Relaxed structures from a DFT study of Rh(hfac) adsorbed on Rh(111)

They can include metastable forms and reference structures, such as a clean host or a free molecule. Learned potentials proposed many of the starting structures, and made any amorphous part.

A slab (C5F6HO2Rh101), relaxed in rev-vdW-DF2 with the first 50 atoms held:
115
Lattice="13.4753 0 0 -6.7377 11.67 0 0 0 25" pbc="T T F"
Rh 0 1.556 6
Rh 2.695 1.556 6
Rh 5.39 1.556 6
Rh 8.085 1.556 6
Rh 10.78 1.556 6
Rh -1.347 3.89 6
Rh 1.348 3.89 6
Rh 4.043 3.89 6
Rh 6.738 3.89 6
Rh 9.433 3.89 6
Rh -2.695 6.224 6
Rh 0 6.224 6
Rh 2.695 6.224 6
Rh 5.39 6.224 6
Rh 8.085 6.224 6
Rh -4.043 8.558 6
Rh -1.347 8.558 6
Rh 1.348 8.558 6
Rh 4.043 8.558 6
Rh 6.738 8.558 6
Rh -5.39 10.892 6
Rh -2.695 10.892 6
Rh 0 10.892 6
Rh 2.695 10.892 6
Rh 5.39 10.892 6
Rh 1.348 0.778 8.2
Rh 4.043 0.778 8.2
Rh 6.738 0.778 8.2
Rh 9.433 0.778 8.2
Rh 12.128 0.778 8.2
Rh 0 3.112 8.2
Rh 2.695 3.112 8.2
Rh 5.39 3.112 8.2
Rh 8.085 3.112 8.2
Rh 10.78 3.112 8.2
Rh -1.347 5.446 8.2
Rh 1.348 5.446 8.2
Rh 4.043 5.446 8.2
Rh 6.738 5.446 8.2
Rh 9.433 5.446 8.2
Rh -2.695 7.78 8.2
Rh 0 7.78 8.2
Rh 2.695 7.78 8.2
Rh 5.39 7.78 8.2
Rh 8.085 7.78 8.2
Rh -4.043 10.114 8.2
Rh -1.347 10.114 8.2
Rh 1.348 10.114 8.2
Rh 4.043 10.114 8.2
Rh 6.738 10.114 8.2
Rh 0.001 0.006 10.361
Rh 2.691 0 10.36
Rh -1.345 2.337 10.361
Rh 4.045 2.333 10.357
Rh 6.739 2.331 10.358
Rh 9.434 2.333 10.358
Rh 1.348 2.367 10.403
Rh -2.691 4.671 10.359
Rh -0.001 4.677 10.368
Rh 2.692 4.672 10.353
Rh 5.386 4.665 10.354
Rh 8.086 4.67 10.362
Rh -1.343 7.005 10.354
Rh 1.347 7.004 10.372
Rh 4.02 6.989 10.375
Rh 6.73 7.002 10.369
Rh 9.43 7.003 10.366
Rh -2.696 9.33 10.366
Rh 0.016 9.323 10.387
Rh 2.673 9.326 10.375
Rh 5.385 9.328 10.358
Rh 8.079 9.335 10.361
Rh -1.345 11.66 10.361
Rh 1.348 11.663 10.359
Rh 4.042 11.663 10.364
Rh 2.703 1.537 12.532
Rh 5.4 1.538 12.528
Rh 0.007 1.561 12.535
Rh 8.092 1.556 12.528
Rh 10.778 1.552 12.53
Rh -1.363 3.872 12.526
Rh 4.083 3.856 12.517
Rh 6.747 3.888 12.524
Rh 9.436 3.882 12.527
Rh -2.696 6.22 12.526
Rh 2.756 6.198 12.544
Rh 8.103 6.222 12.546
Rh -4.058 8.557 12.531
Rh -1.372 8.564 12.518
Rh 4.043 8.615 12.494
Rh -5.396 10.877 12.533
Rh -2.698 10.893 12.53
Rh 0.001 10.895 12.535
Rh 2.696 10.893 12.524
Rh 5.407 10.913 12.539
Rh 1.38 3.899 12.597
Rh -0.037 6.223 12.586
Rh 5.44 6.185 12.56
Rh 6.719 8.548 12.62
Rh 1.352 8.546 12.718
O 1.857 5.42 14.302
C 0.761 6.215 14.522
Rh 5.016 7.636 14.487
C 0.975 7.684 14.718
H 0.056 8.194 15.027
C 2.153 8.282 15.285
F -0.43 4.302 15.379
O 3.281 7.732 15.524
C -0.154 5.609 15.599
F 3.001 10.51 15.588
F -1.334 6.272 15.691
F 0.825 10.282 15.664
C 1.999 9.67 15.948
F 0.445 5.688 16.814
F 2.061 9.521 17.291

A slab (C5F6HO2Rh101), relaxed in rev-vdW-DF2 with the first 50 atoms held:
115
Lattice="13.4753 0 0 -6.7377 11.67 0 0 0 25" pbc="T T F"
Rh 0 1.556 6
Rh 2.695 1.556 6
Rh 5.39 1.556 6
Rh 8.085 1.556 6
Rh 10.78 1.556 6
Rh -1.347 3.89 6
Rh 1.348 3.89 6
Rh 4.043 3.89 6
Rh 6.738 3.89 6
Rh 9.433 3.89 6
Rh -2.695 6.224 6
Rh 0 6.224 6
Rh 2.695 6.224 6
Rh 5.39 6.224 6
Rh 8.085 6.224 6
Rh -4.043 8.558 6
Rh -1.347 8.558 6
Rh 1.348 8.558 6
Rh 4.043 8.558 6
Rh 6.738 8.558 6
Rh -5.39 10.892 6
Rh -2.695 10.892 6
Rh 0 10.892 6
Rh 2.695 10.892 6
Rh 5.39 10.892 6
Rh 1.348 0.778 8.2
Rh 4.043 0.778 8.2
Rh 6.738 0.778 8.2
Rh 9.433 0.778 8.2
Rh 12.128 0.778 8.2
Rh 0 3.112 8.2
Rh 2.695 3.112 8.2
Rh 5.39 3.112 8.2
Rh 8.085 3.112 8.2
Rh 10.78 3.112 8.2
Rh -1.347 5.446 8.2
Rh 1.348 5.446 8.2
Rh 4.043 5.446 8.2
Rh 6.738 5.446 8.2
Rh 9.433 5.446 8.2
Rh -2.695 7.78 8.2
Rh 0 7.78 8.2
Rh 2.695 7.78 8.2
Rh 5.39 7.78 8.2
Rh 8.085 7.78 8.2
Rh -4.043 10.114 8.2
Rh -1.347 10.114 8.2
Rh 1.348 10.114 8.2
Rh 4.043 10.114 8.2
Rh 6.738 10.114 8.2
Rh 8.086 4.668 10.348
Rh 4.045 6.993 10.345
Rh 2.699 0.011 10.36
Rh 5.39 0.007 10.358
Rh 8.088 0.003 10.36
Rh 10.78 0.002 10.365
Rh 13.474 0 10.359
Rh -1.35 2.337 10.36
Rh 1.351 2.339 10.36
Rh 6.743 2.337 10.354
Rh 9.428 2.339 10.367
Rh 4.043 2.357 10.388
Rh 0.002 4.67 10.363
Rh 2.702 4.665 10.378
Rh 5.383 4.68 10.387
Rh 10.77 4.669 10.379
Rh -1.35 6.998 10.365
Rh 1.356 6.999 10.366
Rh 6.739 6.996 10.365
Rh 9.434 6.996 10.368
Rh -5.391 9.336 10.352
Rh -2.693 9.339 10.356
Rh 0.008 9.331 10.36
Rh 2.712 9.324 10.389
Rh 5.382 9.331 10.373
Rh -0.003 1.548 12.53
Rh 5.396 1.542 12.522
Rh 8.091 1.541 12.534
Rh 2.688 1.557 12.535
Rh 10.774 1.563 12.534
Rh 6.691 3.835 12.482
Rh -1.357 3.891 12.534
Rh 1.317 3.866 12.528
Rh -2.688 6.232 12.547
Rh -0.007 6.226 12.531
Rh 5.41 6.257 12.532
Rh -4.027 8.572 12.53
Rh -1.345 8.568 12.53
Rh 1.331 8.57 12.525
Rh 6.772 8.597 12.515
Rh -5.381 10.908 12.528
Rh -2.695 10.894 12.527
Rh -0.004 10.889 12.528
Rh 2.703 10.887 12.531
Rh 5.394 10.903 12.533
Rh 9.453 3.882 12.612
Rh 2.651 6.204 12.593
Rh 8.111 6.308 12.554
Rh 4.037 8.532 12.602
Rh 4.05 3.906 12.726
O 4.588 7.035 14.313
Rh 7.778 4.77 14.427
C 3.486 6.243 14.527
C 3.707 4.777 14.732
H 2.796 4.26 15.054
C 4.905 4.188 15.272
F 2.291 8.156 15.383
O 6.036 4.746 15.478
F 5.783 1.975 15.588
C 2.571 6.851 15.604
F 3.605 2.174 15.679
F 1.393 6.184 15.701
C 4.772 2.804 15.947
F 3.174 6.776 16.819
F 4.843 2.967 17.289

A slab (C5F6HO2Rh101), relaxed in rev-vdW-DF2 with the first 50 atoms held:
115
Lattice="13.4753 0 0 -6.7377 11.67 0 0 0 25" pbc="T T F"
Rh 0 1.556 6
Rh 2.695 1.556 6
Rh 5.39 1.556 6
Rh 8.085 1.556 6
Rh 10.78 1.556 6
Rh -1.347 3.89 6
Rh 1.348 3.89 6
Rh 4.043 3.89 6
Rh 6.738 3.89 6
Rh 9.433 3.89 6
Rh -2.695 6.224 6
Rh 0 6.224 6
Rh 2.695 6.224 6
Rh 5.39 6.224 6
Rh 8.085 6.224 6
Rh -4.043 8.558 6
Rh -1.347 8.558 6
Rh 1.348 8.558 6
Rh 4.043 8.558 6
Rh 6.738 8.558 6
Rh -5.39 10.892 6
Rh -2.695 10.892 6
Rh 0 10.892 6
Rh 2.695 10.892 6
Rh 5.39 10.892 6
Rh 1.348 0.778 8.2
Rh 4.043 0.778 8.2
Rh 6.738 0.778 8.2
Rh 9.433 0.778 8.2
Rh 12.128 0.778 8.2
Rh 0 3.112 8.2
Rh 2.695 3.112 8.2
Rh 5.39 3.112 8.2
Rh 8.085 3.112 8.2
Rh 10.78 3.112 8.2
Rh -1.347 5.446 8.2
Rh 1.348 5.446 8.2
Rh 4.043 5.446 8.2
Rh 6.738 5.446 8.2
Rh 9.433 5.446 8.2
Rh -2.695 7.78 8.2
Rh 0 7.78 8.2
Rh 2.695 7.78 8.2
Rh 5.39 7.78 8.2
Rh 8.085 7.78 8.2
Rh -4.043 10.114 8.2
Rh -1.347 10.114 8.2
Rh 1.348 10.114 8.2
Rh 4.043 10.114 8.2
Rh 6.738 10.114 8.2
Rh 2.703 0.001 10.355
Rh -1.347 2.333 10.359
Rh 1.352 2.337 10.358
Rh 4.049 2.341 10.362
Rh 6.739 2.335 10.366
Rh 9.432 2.332 10.362
Rh 0.003 4.668 10.355
Rh 2.699 4.678 10.37
Rh 5.389 4.68 10.372
Rh 8.08 4.669 10.361
Rh 10.779 4.667 10.358
Rh -1.341 7.001 10.36
Rh 1.364 6.991 10.379
Rh 4.043 6.991 10.368
Rh 6.728 6.997 10.374
Rh 9.428 7.001 10.361
Rh -2.689 9.335 10.358
Rh 0.02 9.332 10.372
Rh 2.714 9.325 10.386
Rh 5.392 9.329 10.359
Rh 8.084 9.331 10.358
Rh -1.337 11.666 10.366
Rh 1.354 11.659 10.372
Rh 4.044 11.662 10.365
Rh 6.737 11.668 10.355
Rh 2.701 1.548 12.527
Rh 0.008 1.559 12.528
Rh 5.394 1.554 12.533
Rh 8.084 1.558 12.54
Rh 10.784 1.561 12.537
Rh -1.356 3.884 12.526
Rh 1.335 3.869 12.527
Rh 4.047 3.863 12.519
Rh 6.741 3.9 12.535
Rh 9.434 3.894 12.529
Rh -2.705 6.219 12.53
Rh -0.028 6.21 12.526
Rh 8.089 6.217 12.531
Rh 1.274 8.532 12.519
Rh -4.034 8.557 12.528
Rh -1.359 8.559 12.531
Rh 4.107 8.583 12.532
Rh 6.779 8.58 12.522
Rh -5.372 10.902 12.526
Rh -2.693 10.892 12.53
Rh 5.418 10.925 12.526
Rh 0.002 10.889 12.557
Rh 2.706 10.961 12.596
Rh 2.662 6.173 12.653
Rh 5.374 6.25 12.676
O 4.495 8.234 14.534
Rh 2.588 9.257 14.483
C 4.64 6.854 14.612
C 3.378 6.055 14.705
H 3.575 4.996 14.913
C 2.212 6.535 15.405
F 1.505 4.229 15.625
F 6.806 7.197 15.598
C 5.639 6.533 15.735
O 1.873 7.724 15.665
F 5.914 5.207 15.793
F -0.024 5.784 15.797
C 1.269 5.494 16.051
F 5.116 6.886 16.942
F 1.446 5.51 17.39

A slab (C5F6HO2Rh101), relaxed in rev-vdW-DF2 with the first 50 atoms held:
115
Lattice="13.4753 0 0 -6.7377 11.67 0 0 0 25" pbc="T T F"
Rh 0 1.556 6
Rh 2.695 1.556 6
Rh 5.39 1.556 6
Rh 8.085 1.556 6
Rh 10.78 1.556 6
Rh -1.347 3.89 6
Rh 1.348 3.89 6
Rh 4.043 3.89 6
Rh 6.738 3.89 6
Rh 9.433 3.89 6
Rh -2.695 6.224 6
Rh 0 6.224 6
Rh 2.695 6.224 6
Rh 5.39 6.224 6
Rh 8.085 6.224 6
Rh -4.043 8.558 6
Rh -1.347 8.558 6
Rh 1.348 8.558 6
Rh 4.043 8.558 6
Rh 6.738 8.558 6
Rh -5.39 10.892 6
Rh -2.695 10.892 6
Rh 0 10.892 6
Rh 2.695 10.892 6
Rh 5.39 10.892 6
Rh 1.348 0.778 8.2
Rh 4.043 0.778 8.2
Rh 6.738 0.778 8.2
Rh 9.433 0.778 8.2
Rh 12.128 0.778 8.2
Rh 0 3.112 8.2
Rh 2.695 3.112 8.2
Rh 5.39 3.112 8.2
Rh 8.085 3.112 8.2
Rh 10.78 3.112 8.2
Rh -1.347 5.446 8.2
Rh 1.348 5.446 8.2
Rh 4.043 5.446 8.2
Rh 6.738 5.446 8.2
Rh 9.433 5.446 8.2
Rh -2.695 7.78 8.2
Rh 0 7.78 8.2
Rh 2.695 7.78 8.2
Rh 5.39 7.78 8.2
Rh 8.085 7.78 8.2
Rh -4.043 10.114 8.2
Rh -1.347 10.114 8.2
Rh 1.348 10.114 8.2
Rh 4.043 10.114 8.2
Rh 6.738 10.114 8.2
Rh 5.391 0 10.348
Rh 1.35 2.325 10.346
Rh 2.688 0.012 10.387
Rh 8.075 0.001 10.379
Rh 10.782 0.002 10.363
Rh -1.339 2.331 10.367
Rh 4.044 2.328 10.365
Rh 6.739 2.328 10.368
Rh 9.43 2.33 10.365
Rh -2.687 4.663 10.36
Rh 0.017 4.656 10.389
Rh 2.687 4.663 10.373
Rh 5.389 4.668 10.352
Rh 8.087 4.671 10.356
Rh -4.043 7.009 10.358
Rh -1.344 7.005 10.36
Rh 1.348 7.004 10.365
Rh 4.041 7.002 10.359
Rh 6.742 7.013 10.36
Rh -2.689 9.339 10.354
Rh -0.005 9.341 10.367
Rh 2.693 9.339 10.36
Rh 5.394 9.341 10.36
Rh -5.39 9.358 10.388
Rh -6.731 11.667 10.378
Rh 2.715 1.589 12.533
Rh 8.093 1.564 12.548
Rh 10.774 1.557 12.531
Rh -1.363 3.902 12.525
Rh 4.077 3.928 12.515
Rh 6.753 3.904 12.53
Rh 9.436 3.9 12.53
Rh -2.699 6.221 12.528
Rh 0.008 6.219 12.531
Rh 2.699 6.235 12.533
Rh 5.399 6.24 12.528
Rh 8.086 6.226 12.527
Rh -4.036 8.543 12.522
Rh -1.341 8.543 12.534
Rh 1.342 8.565 12.534
Rh 4.04 8.55 12.53
Rh 6.731 8.559 12.535
Rh -2.741 10.838 12.481
Rh 2.686 10.893 12.534
Rh 5.36 10.868 12.528
Rh -0.043 1.534 12.594
Rh 5.416 1.639 12.554
Rh 1.343 3.864 12.602
Rh 0.021 10.884 12.612
Rh -5.383 10.907 12.725
O 1.897 2.361 14.316
Rh 5.083 0.1 14.427
C 0.795 1.571 14.529
C 1.014 0.104 14.733
H 6.84 11.258 15.055
C -4.527 11.182 15.272
F -0.403 3.485 15.38
O 3.342 0.069 15.479
C -0.124 2.179 15.603
F -3.657 8.962 15.574
F 12.172 1.513 15.695
F 7.642 9.171 15.679
C -4.662 9.795 15.942
F 0.473 2.104 16.82
F -4.581 9.952 17.284
